Relaxed structures: P63/mmc Mo2GaC(10-10) on Fm-3m BaS(100)

2 cells of Mo2GaC(10-10) on 4 of BaS(100), with [1-210] along [001]; the film is strained by +4.9% and −2.5% in the plane and −0.4% along its normal. The learned potential PET-MAD placed the film on the substrate, for up to three pairs of terminations. DFT then relaxed up to 6 Å on each side of the interface, with the rest of the substrate held and the rest of the film rigid, and the same atoms of each slab alone.

The interface (24 Ba, 20 C, 20 Ga, 40 Mo and 24 S atoms), relaxed in r2SCAN+rVV10:
128
Lattice="4.517 4.517 0 -9.034 9.034 0 0 0 44.8" pbc="T T F"
Ba -2.255 2.259 6.749
Ba -6.772 6.776 6.749
Ba -2.255 6.776 6.749
Ba -6.772 11.293 6.749
S 0.002 0.002 6.755
S -4.515 4.519 6.755
S 0.002 4.519 6.755
S -4.515 9.036 6.755
Ba 0.004 0.004 9.889
S -2.257 2.264 9.881
S 2.26 2.264 9.881
Ba -4.513 4.521 9.889
Ba 0.004 4.521 9.889
S -6.774 6.781 9.881
S -2.257 6.781 9.881
Ba -4.513 9.038 9.889
S 0 0 13.097
Ba -2.259 2.259 13.097
Ba 2.259 2.259 13.097
S -4.517 4.517 13.097
S 0 4.517 13.097
Ba -6.776 6.776 13.097
Ba -2.259 6.776 13.097
S -4.517 9.034 13.097
Ba 0 0 16.291
S -2.259 2.259 16.291
S 2.259 2.259 16.291
Ba -4.517 4.517 16.291
Ba 0 4.517 16.291
S -6.776 6.776 16.291
S -2.259 6.776 16.291
Ba -4.517 9.034 16.291
S -0.007 0.007 19.284
Ba -6.726 11.246 19.432
S 0.039 4.468 19.52
Ba 2.19 6.833 19.484
S -4.506 9.015 19.54
Ba -2.27 6.779 19.557
S -0.016 9.041 19.585
Ba -2.219 11.245 19.578
Ba -0.012 0.036 22.222
Ba -0.064 4.556 22.598
S -6.573 11.105 22.622
S -2.223 6.724 22.658
S 2.182 6.822 22.679
Ba -4.39 8.896 22.848
S -2.446 11.459 22.914
Ba -0.004 9.02 23.214
Ga 0.526 1.64 24.924
Ga 2.806 3.919 24.856
Mo 2.476 6.492 25.256
Mo -5.986 10.443 25.328
Mo -3.58 12.55 25.358
Mo 0.277 4.18 25.517
C -1.807 3.987 25.892
C 0.464 6.261 25.893
C -6.112 8.359 25.88
C -3.906 10.563 25.88
Mo -1.385 5.835 26.895
Mo 0.868 8.101 26.869
Mo -4.322 8.771 26.854
Mo -2.023 10.99 26.895
Ga 3.913 5.03 27.066
Ga 1.716 2.752 27.16
Ga -3.96 6.174 27.59
Ga -1.723 8.411 27.589
Mo -0.968 3.144 27.764
Mo 1.301 5.421 27.769
Mo -6.99 9.158 27.751
Mo -4.705 11.434 27.754
C -0.663 5.11 28.615
C 1.599 7.37 28.599
C -5.034 9.479 28.594
C -2.76 11.726 28.608
Ga 0.543 1.635 29.507
Ga 2.815 3.907 29.515
Mo -2.559 4.727 29.539
Mo -0.278 7.008 29.539
Mo -5.383 7.593 29.535
Mo -3.146 9.831 29.536
Ga -2.841 7.288 30.345
Ga -0.583 9.546 30.345
Mo 0.222 4.235 30.383
Mo 2.481 6.494 30.383
Mo -5.901 10.345 30.381
Mo -3.643 12.603 30.381
C -1.708 3.9 31.246
C 0.55 6.159 31.246
C -6.227 8.418 31.245
C -3.969 10.676 31.245
Mo -1.383 5.825 32.11
Mo 0.875 8.084 32.11
Mo -4.299 8.75 32.108
Mo -2.04 11.009 32.108
Ga 1.678 2.773 32.153
Ga 3.937 5.032 32.153
Ga -3.969 6.16 32.923
Ga -1.711 8.418 32.923
Mo -0.862 3.053 32.966
Mo 1.396 5.311 32.966
Mo -7.074 9.267 32.961
Mo -4.816 11.526 32.961
C -0.497 4.948 33.884
C 1.761 7.206 33.884
C -5.18 9.629 33.881
C -2.922 11.888 33.881
Mo -2.479 4.673 34.674
Mo -0.22 6.931 34.674
Mo -5.455 7.647 34.674
Mo -3.196 9.906 34.674
Ga 0.549 1.65 35.053
Ga 2.807 3.908 35.053
Ga -2.839 7.288 35.307
Ga -0.581 9.547 35.307
Mo 0.167 4.283 35.657
Mo 2.426 6.541 35.657
Mo -5.842 10.297 35.655
Mo -3.584 12.556 35.655
C -1.704 3.896 36.622
C 0.555 6.154 36.622
C -6.233 8.424 36.619
C -3.974 10.683 36.619
Mo -1.5 5.955 37.059
Mo 0.759 8.213 37.059
Mo -4.179 8.627 37.052
Mo -1.921 10.885 37.052
Ga -3.965 6.162 38.137
Ga -1.707 8.42 38.137

The strained slab of P63/mmc Mo2GaC(10-10) alone (20 C, 20 Ga and 40 Mo atoms), relaxed in r2SCAN+rVV10:
80
Lattice="4.517 4.517 0 -9.034 9.034 0 0 0 26.88" pbc="T T F"
Ga 0.554 1.613 6.672
Ga 2.812 3.871 6.673
Mo 0.299 4.127 7.593
Mo 2.557 6.385 7.593
Mo -5.967 10.392 7.593
Mo -3.708 12.65 7.593
C -1.734 3.901 8.077
C 0.524 6.16 8.077
C -6.192 8.358 8.076
C -3.934 10.617 8.076
Mo -1.348 5.774 9.055
Mo 0.911 8.032 9.055
Mo -4.319 8.744 9.055
Mo -2.061 11.002 9.055
Ga 1.683 2.742 9.26
Ga 3.942 5.001 9.26
Ga -3.963 6.13 9.743
Ga -1.705 8.388 9.743
Mo -0.945 3.113 9.975
Mo 1.313 5.371 9.976
Mo -6.981 9.146 9.974
Mo -4.723 11.405 9.974
C -0.65 5.076 10.8
C 1.609 7.334 10.8
C -5.019 9.441 10.799
C -2.76 11.7 10.799
Ga 0.554 1.613 11.694
Ga 2.812 3.871 11.693
Mo -2.547 4.714 11.725
Mo -0.289 6.973 11.725
Mo -5.38 7.544 11.723
Mo -3.121 9.802 11.723
Ga -2.836 7.257 12.538
Ga -0.577 9.516 12.538
Mo 0.228 4.205 12.575
Mo 2.487 6.463 12.575
Mo -5.895 10.314 12.574
Mo -3.637 12.573 12.574
C -1.702 3.87 13.438
C 0.556 6.128 13.438
C -6.221 8.387 13.438
C -3.963 10.646 13.438
Ga 1.684 2.743 14.346
Ga 3.943 5.001 14.346
Mo -1.377 5.795 14.303
Mo 0.881 8.053 14.303
Mo -4.293 8.72 14.301
Mo -2.035 10.978 14.301
Ga -3.963 6.129 15.115
Ga -1.705 8.388 15.115
Mo -0.856 3.022 15.158
Mo 1.402 5.281 15.158
Mo -7.068 9.237 15.153
Mo -4.81 11.495 15.153
C -0.492 4.917 16.077
C 1.767 7.176 16.077
C -5.174 9.599 16.073
C -2.916 11.857 16.073
Mo -2.473 4.642 16.866
Mo -0.215 6.901 16.866
Mo -5.449 7.616 16.866
Mo -3.19 9.875 16.866
Ga 0.555 1.619 17.246
Ga 2.813 3.877 17.246
Ga -2.833 7.258 17.5
Ga -0.575 9.516 17.5
Mo 0.173 4.252 17.849
Mo 2.432 6.511 17.849
Mo -5.836 10.267 17.848
Mo -3.578 12.525 17.848
C -1.698 3.865 18.814
C 0.56 6.124 18.814
C -6.227 8.393 18.812
C -3.968 10.652 18.812
Mo -4.173 8.596 19.244
Mo -1.915 10.855 19.244
Mo -1.494 5.924 19.251
Mo 0.765 8.183 19.251
Ga -3.96 6.131 20.329
Ga -1.701 8.39 20.329
